Relaxed structures: monolayer α-In2Se3 (octahedral In down) on Ta2Se

The learned potential PET-MAD placed the sheet on the contact. DFT then relaxed the sheet and the contact's outer planes.

The sheet on a slab of the contact (In16Se44Ta40), relaxed in r2SCAN+rVV10:
100
Lattice="0 6.9764 0 -16.1113 0 0 0 0 31.0834" pbc="T T F"
Se -14.5 1.744 6.994
Se -11.278 1.744 6.994
Se -8.056 1.744 6.994
Se -4.833 1.744 6.994
Se -1.611 1.744 6.994
Se -14.5 5.232 6.994
Se -11.278 5.232 6.994
Se -8.056 5.232 6.994
Se -4.833 5.232 6.994
Se -1.611 5.232 6.994
Ta -12.889 0 8.23
Ta -9.667 0 8.23
Ta -6.444 0 8.23
Ta -3.222 0 8.23
Ta 0 0 8.23
Ta -12.889 3.488 8.23
Ta -9.667 3.488 8.23
Ta -6.444 3.488 8.23
Ta -3.222 3.488 8.23
Ta 0 3.488 8.23
Ta -14.5 1.744 9.851
Ta -11.278 1.744 9.851
Ta -8.056 1.744 9.851
Ta -4.833 1.744 9.851
Ta -1.611 1.744 9.851
Ta -14.5 5.232 9.851
Ta -11.278 5.232 9.851
Ta -8.056 5.232 9.851
Ta -4.833 5.232 9.851
Ta -1.611 5.232 9.851
Ta -12.889 0 11.388
Ta -9.667 0 11.388
Ta -6.445 0 11.388
Ta -3.222 0 11.388
Ta 0 0.001 11.388
Ta -12.889 3.488 11.388
Ta -9.667 3.489 11.389
Ta -6.444 3.489 11.389
Ta -3.223 3.488 11.388
Ta 0 3.488 11.389
Ta -14.501 1.745 13.014
Ta -11.278 1.744 13.016
Ta -8.056 1.744 13.018
Ta -4.833 1.744 13.016
Ta -1.611 1.745 13.014
Ta -14.5 5.231 13.018
Ta -11.277 5.233 13.015
Ta -8.056 5.232 13.013
Ta -4.834 5.233 13.015
Ta -1.611 5.231 13.018
Se -12.889 0 14.244
Se -3.222 0.001 14.244
Se 0 0.002 14.245
Se -12.889 3.488 14.245
Se -9.667 3.49 14.245
Se -6.444 3.49 14.245
Se -3.222 3.488 14.245
Se 0 3.486 14.245
Se -9.667 6.975 14.244
Se -6.445 6.975 14.244
Se -14.093 1.742 17.312
Se -10.064 1.734 17.339
Se -6.014 1.735 17.338
Se -1.987 1.743 17.311
Se -16.095 5.221 17.344
Se -12.052 5.227 17.324
Se -8.04 5.232 17.306
Se -4.028 5.226 17.326
In -16.096 2.896 18.677
In -12.078 2.903 18.665
In -8.039 2.91 18.653
In -4.001 2.903 18.666
In -14.074 6.396 18.656
In -10.046 6.386 18.674
In -6.033 6.386 18.673
In -2.005 6.397 18.656
Se -16.096 0.575 20.319
Se -12.072 0.578 20.319
Se -8.04 0.58 20.319
Se -4.009 0.577 20.319
Se -14.079 4.068 20.318
Se -10.052 4.064 20.319
Se -6.029 4.064 20.319
Se -2.001 4.068 20.318
In -16.098 0.567 22.844
In -12.074 0.564 22.844
In -8.042 0.561 22.845
In -4.01 0.564 22.844
In -14.08 4.05 22.845
In -10.053 4.054 22.844
In -6.031 4.054 22.844
In -2.003 4.05 22.845
Se -14.085 1.728 24.073
Se -10.057 1.727 24.065
Se -6.027 1.728 24.066
Se -1.999 1.728 24.073
Se -16.097 5.216 24.064
Se -12.068 5.216 24.07
Se -8.042 5.216 24.075
Se -4.016 5.216 24.069
